Relaxed structures from a DFT study of a neutral Ge atom on Si's site in H-covered 4H-SiC(0001)

They can include metastable forms and reference structures, such as a clean host or a free molecule. Learned potentials proposed many of the starting structures, and made any amorphous part.

A slab (C60GeH24Si59), relaxed in r2SCAN+rVV10 with the first 36 atoms held:
144
Lattice="10.6518 0 0 -5.3259 9.2247 0 0 0 25" pbc="T T F"
H 3.551 0 6
H 8.877 0 6
H 0.888 1.538 6
H 6.213 1.538 6
H -1.775 3.075 6
H 3.551 3.075 6
H 0.888 4.612 6
H 6.213 4.612 6
H -1.775 6.15 6
H 3.551 6.15 6
H -4.438 7.687 6
H 0.888 7.687 6
C 3.551 0 7.08
C 8.877 0 7.08
C 0.888 1.538 7.08
C 6.213 1.538 7.08
C -1.775 3.075 7.08
C 3.551 3.075 7.08
C 0.888 4.612 7.08
C 6.213 4.612 7.08
C -1.775 6.15 7.08
C 3.551 6.15 7.08
C -4.438 7.687 7.08
C 0.888 7.687 7.08
Si 1.775 0 7.707
Si 7.101 0 7.707
Si -0.888 1.538 7.707
Si 4.438 1.538 7.707
Si 1.775 3.075 7.707
Si 7.101 3.075 7.707
Si -0.888 4.612 7.707
Si 4.438 4.612 7.707
Si -3.551 6.15 7.707
Si 1.775 6.15 7.707
Si -0.888 7.687 7.707
Si 4.438 7.687 7.707
C 1.775 0 9.595
C 7.101 0 9.595
C -0.887 1.537 9.595
C 4.438 1.538 9.596
C 1.775 3.075 9.596
C 7.102 3.075 9.595
C -0.888 4.613 9.595
C 4.438 4.612 9.595
C -3.551 6.15 9.595
C 1.775 6.15 9.596
C -0.888 7.688 9.595
C 4.438 7.687 9.595
Si 3.55 0 10.224
Si 8.876 0 10.223
Si 0.888 1.537 10.224
Si 6.214 1.537 10.223
Si -1.775 3.075 10.224
Si 3.551 3.075 10.224
Si 0.888 4.612 10.225
Si 6.214 4.613 10.223
Si 3.55 6.149 10.224
Si -1.776 6.15 10.223
Si -4.438 7.687 10.223
Si 0.888 7.687 10.223
C 3.55 0.001 12.107
C 8.876 -0.001 12.106
C 0.888 1.537 12.108
C 6.214 1.537 12.106
C -1.774 3.075 12.107
C 3.55 3.075 12.108
C 0.888 4.612 12.108
C 6.214 4.612 12.106
C 3.55 6.149 12.107
C -1.775 6.15 12.106
C -4.438 7.686 12.106
C 0.888 7.688 12.106
Si 5.326 0.001 12.74
Si 2.663 1.538 12.743
Si 7.99 1.537 12.74
Si 0.001 3.075 12.743
Si 5.327 3.075 12.739
Si -2.662 4.612 12.739
Si 2.663 4.611 12.743
Si 5.326 6.149 12.74
Si -0.001 6.151 12.739
Si -2.663 7.687 12.74
Si 2.663 7.687 12.74
Si 5.325 9.224 12.739
C 5.325 0.002 14.629
C 2.662 1.539 14.636
C 7.991 1.537 14.629
C 0.002 3.075 14.636
C 5.33 3.075 14.628
C -2.661 4.613 14.629
C 2.662 4.611 14.636
C 5.325 6.148 14.629
C -0.002 6.153 14.628
C -2.664 7.689 14.629
C 2.662 7.686 14.629
C 5.324 9.222 14.628
Si 3.55 0.001 15.258
Si 0.885 1.533 15.26
Si 6.216 1.537 15.255
Si -1.774 3.075 15.258
Si 3.556 3.075 15.26
Si 0.885 4.617 15.26
Si 6.216 4.612 15.255
Si 3.55 6.149 15.258
Si -1.776 6.152 15.255
Si 0.887 7.689 15.255
Si 6.212 7.685 15.255
Si 3.549 9.223 15.255
C 3.55 0.002 17.143
C 0.861 1.491 17.139
C 6.224 1.536 17.139
C -1.773 3.075 17.143
C 3.604 3.075 17.14
C 6.224 4.614 17.14
C 0.861 4.659 17.139
C 3.55 6.148 17.143
C -1.782 6.157 17.14
C 0.884 7.697 17.14
C 6.21 7.678 17.14
C 3.544 9.217 17.139
Si 7.101 0 17.758
Si 4.455 1.532 17.76
Si 9.751 1.526 17.76
Ge 1.776 3.075 17.835
Si 7.104 3.075 17.759
Si -0.901 4.624 17.76
Si 4.455 4.619 17.761
Si -3.551 6.15 17.759
Si 1.772 6.167 17.761
Si -0.889 7.69 17.759
Si 4.437 7.685 17.759
Si -3.554 9.207 17.761
H 7.102 0 19.25
H 4.45 1.529 19.253
H 9.751 1.531 19.252
H 7.1 3.075 19.251
H -0.901 4.618 19.253
H 4.45 4.621 19.253
H -3.551 6.15 19.25
H 1.777 6.164 19.253
H -0.887 7.686 19.251
H 4.439 7.689 19.251
H -3.549 9.21 19.253
H 1.775 3.075 19.368

A slab (C60GeH24Si59), relaxed in r2SCAN+rVV10 with the first 36 atoms held:
144
Lattice="10.6518 0 0 -5.3259 9.2247 0 0 0 25" pbc="T T F"
H 3.551 0 6
H 8.877 0 6
H 0.888 1.538 6
H 6.213 1.538 6
H -1.775 3.075 6
H 3.551 3.075 6
H 0.888 4.612 6
H 6.213 4.612 6
H -1.775 6.15 6
H 3.551 6.15 6
H -4.438 7.687 6
H 0.888 7.687 6
C 3.551 0 7.08
C 8.877 0 7.08
C 0.888 1.538 7.08
C 6.213 1.538 7.08
C -1.775 3.075 7.08
C 3.551 3.075 7.08
C 0.888 4.612 7.08
C 6.213 4.612 7.08
C -1.775 6.15 7.08
C 3.551 6.15 7.08
C -4.438 7.687 7.08
C 0.888 7.687 7.08
Si 1.775 0 7.707
Si 7.101 0 7.707
Si -0.888 1.538 7.707
Si 4.438 1.538 7.707
Si 1.775 3.075 7.707
Si 7.101 3.075 7.707
Si -0.888 4.612 7.707
Si 4.438 4.612 7.707
Si -3.551 6.15 7.707
Si 1.775 6.15 7.707
Si -0.888 7.687 7.707
Si 4.438 7.687 7.707
C 1.775 0 9.597
C 7.1 0 9.595
C -0.887 1.537 9.597
C 4.438 1.538 9.595
C 1.775 3.075 9.597
C 7.101 3.075 9.595
C -0.888 4.612 9.595
C 4.438 4.613 9.595
C -3.55 6.149 9.595
C 1.776 6.15 9.595
C -0.887 7.687 9.595
C 4.438 7.687 9.595
Si 8.875 0 10.223
Si 0.888 1.537 10.229
Si 6.213 1.537 10.224
Si -1.777 3.075 10.223
Si 3.552 3.076 10.223
Si 0.888 4.614 10.223
Si 6.214 4.612 10.223
Si -1.775 6.15 10.224
Si 3.551 6.15 10.224
Si -4.438 7.686 10.223
Si 0.888 7.687 10.223
Si -1.774 9.224 10.223
C 8.874 -0.001 12.105
C 0.888 1.537 12.119
C 6.214 1.537 12.108
C 3.553 3.077 12.105
C 8.874 3.076 12.105
C 0.888 4.615 12.105
C 6.214 4.612 12.106
C -1.775 6.15 12.108
C 3.551 6.149 12.108
C -4.437 7.684 12.105
C 0.888 7.687 12.106
C -1.773 9.223 12.105
Si 5.327 -0.001 12.741
Si 2.672 1.537 12.738
Si 7.989 1.538 12.741
Si -0.004 3.083 12.737
Si 5.328 3.075 12.741
Si -2.664 4.613 12.741
Si 2.663 4.612 12.741
Si 5.326 6.148 12.741
Si 0 6.151 12.741
Si -2.663 7.688 12.741
Si 2.662 7.686 12.741
Si 5.322 9.217 12.738
C 2.722 1.537 14.62
C 7.992 1.538 14.633
C -0.029 3.126 14.62
C 5.334 3.077 14.632
C 2.662 4.61 14.633
C 7.983 4.618 14.632
C 5.324 6.142 14.632
C -0.002 6.158 14.632
C -2.664 7.689 14.633
C 2.657 7.681 14.632
C 0.008 9.222 14.632
C 5.297 9.174 14.62
Ge 0.888 1.537 15.294
Si 6.216 1.537 15.259
Si 3.563 3.08 15.262
Si 8.866 3.083 15.262
Si 0.886 4.626 15.262
Si 6.214 4.612 15.259
Si 3.55 6.148 15.259
Si -1.776 6.152 15.259
Si 0.888 7.687 15.259
Si 6.212 7.674 15.262
Si -1.763 9.219 15.262
Si 3.54 9.217 15.262
C 3.551 -0.001 17.148
C 8.876 0 17.148
C 6.214 1.537 17.145
C -1.776 3.075 17.148
C 3.551 3.076 17.148
C 0.888 4.613 17.148
C 6.214 4.612 17.144
C -1.775 6.15 17.145
C 3.551 6.15 17.145
C -4.438 7.687 17.148
C 0.888 7.687 17.144
C 0.888 1.538 17.266
Si 4.439 1.538 17.764
Si 9.743 1.537 17.801
Si 1.786 3.094 17.801
Si 7.099 3.076 17.764
Si -0.888 4.613 17.765
Si 4.44 4.614 17.764
Si 7.101 6.147 17.764
Si 1.776 6.153 17.764
Si -0.886 7.686 17.764
Si 4.438 7.687 17.764
Si -3.54 9.206 17.802
Si 1.773 9.224 17.764
H 4.439 1.538 19.256
H 9.669 1.537 19.291
H 7.097 3.077 19.255
H 1.823 3.157 19.291
H -0.888 4.613 19.256
H 4.442 4.616 19.255
H 7.101 6.145 19.255
H 1.776 6.156 19.255
H -0.883 7.684 19.255
H 4.438 7.687 19.256
H -3.504 9.143 19.291
H 1.771 9.223 19.255

A slab (C60GeH24Si59), relaxed in r2SCAN+rVV10 with the first 36 atoms held:
144
Lattice="10.6518 0 0 -5.3259 9.2247 0 0 0 25" pbc="T T F"
H 3.551 0 6
H 8.877 0 6
H 0.888 1.538 6
H 6.213 1.538 6
H -1.775 3.075 6
H 3.551 3.075 6
H 0.888 4.612 6
H 6.213 4.612 6
H -1.775 6.15 6
H 3.551 6.15 6
H -4.438 7.687 6
H 0.888 7.687 6
C 3.551 0 7.08
C 8.877 0 7.08
C 0.888 1.538 7.08
C 6.213 1.538 7.08
C -1.775 3.075 7.08
C 3.551 3.075 7.08
C 0.888 4.612 7.08
C 6.213 4.612 7.08
C -1.775 6.15 7.08
C 3.551 6.15 7.08
C -4.438 7.687 7.08
C 0.888 7.687 7.08
Si 1.775 0 7.707
Si 7.101 0 7.707
Si -0.888 1.538 7.707
Si 4.438 1.538 7.707
Si 1.775 3.075 7.707
Si 7.101 3.075 7.707
Si -0.888 4.612 7.707
Si 4.438 4.612 7.707
Si -3.551 6.15 7.707
Si 1.775 6.15 7.707
Si -0.888 7.687 7.707
Si 4.438 7.687 7.707
C 1.776 0.001 9.597
C 7.099 0 9.597
C 4.437 1.537 9.597
C 9.757 1.537 9.591
C 1.776 3.074 9.597
C 7.099 3.075 9.597
C -0.887 4.61 9.597
C 4.442 4.618 9.591
C 1.777 6.149 9.597
C -3.549 6.151 9.597
C -0.884 7.681 9.591
C 4.439 7.689 9.597
Si 8.874 0 10.225
Si 0.878 1.538 10.217
Si 6.212 1.537 10.227
Si 3.556 3.083 10.216
Si 8.874 3.075 10.225
Si 0.888 4.611 10.227
Si 6.215 4.615 10.225
Si -1.774 6.147 10.225
Si 3.552 6.152 10.225
Si -4.437 7.688 10.227
Si 0.889 7.685 10.225
Si -1.77 9.216 10.216
C 0.825 1.537 12.089
C 6.21 1.537 12.112
C 3.582 3.13 12.089
C 8.867 3.076 12.11
C 0.89 4.609 12.112
C 6.22 4.62 12.11
C -1.772 6.141 12.11
C 3.554 6.159 12.11
C -4.436 7.69 12.112
C 0.894 7.68 12.11
C -1.744 9.17 12.089
C 3.541 9.223 12.11
Si 7.985 1.537 12.745
Si -0.014 3.078 12.745
Si 5.336 3.086 12.745
Si -2.663 4.612 12.744
Si 2.667 4.626 12.745
Si 0.002 6.147 12.745
Si 5.328 6.153 12.745
Si -2.658 7.673 12.745
Si 2.663 7.687 12.745
Si 0.01 9.214 12.745
Si 5.312 9.221 12.745
Ge 2.663 1.537 12.751
C 0 0.002 14.637
C 5.325 -0.001 14.637
C 7.988 1.538 14.636
C 0 3.073 14.637
C 5.325 3.076 14.637
C -2.663 4.612 14.636
C 2.664 4.612 14.637
C 0.001 6.149 14.636
C 5.327 6.151 14.636
C -2.661 7.688 14.637
C 2.663 7.687 14.636
C 2.663 1.537 14.711
Si 8.876 0.001 15.264
Si 0.88 1.538 15.284
Si 6.212 1.537 15.264
Si 3.555 3.082 15.284
Si 8.876 3.074 15.264
Si 0.888 4.611 15.264
Si 6.214 4.614 15.264
Si -1.774 6.149 15.264
Si 3.552 6.15 15.264
Si -4.437 7.688 15.264
Si 0.888 7.686 15.264
Si -1.771 9.218 15.284
C 8.875 0 17.15
C 6.213 1.537 17.15
C 8.876 3.074 17.149
C 0.888 4.612 17.15
C 6.214 4.613 17.15
C -1.774 6.149 17.15
C 3.552 6.151 17.15
C -4.438 7.688 17.15
C 0.888 7.686 17.15
C 0.882 1.538 17.168
C 3.554 3.081 17.168
C -1.772 9.219 17.168
Si 7.1 -0.001 17.768
Si 4.441 1.538 17.778
Si 9.757 1.537 17.777
Si 1.774 3.077 17.778
Si 7.1 3.076 17.767
Si -0.888 4.611 17.768
Si 4.442 4.619 17.777
Si 1.776 6.15 17.768
Si -3.55 6.15 17.768
Si -0.884 7.681 17.778
Si 4.438 7.689 17.767
Si -3.552 9.222 17.778
H 7.1 -0.001 19.259
H 4.449 1.538 19.269
H 9.739 1.537 19.268
H 1.77 3.084 19.269
H 7.1 3.076 19.259
H -0.887 4.61 19.259
H 4.451 4.634 19.268
H 1.777 6.149 19.259
H -3.55 6.151 19.259
H -0.875 7.666 19.269
H 4.438 7.689 19.259
H -3.556 9.215 19.269
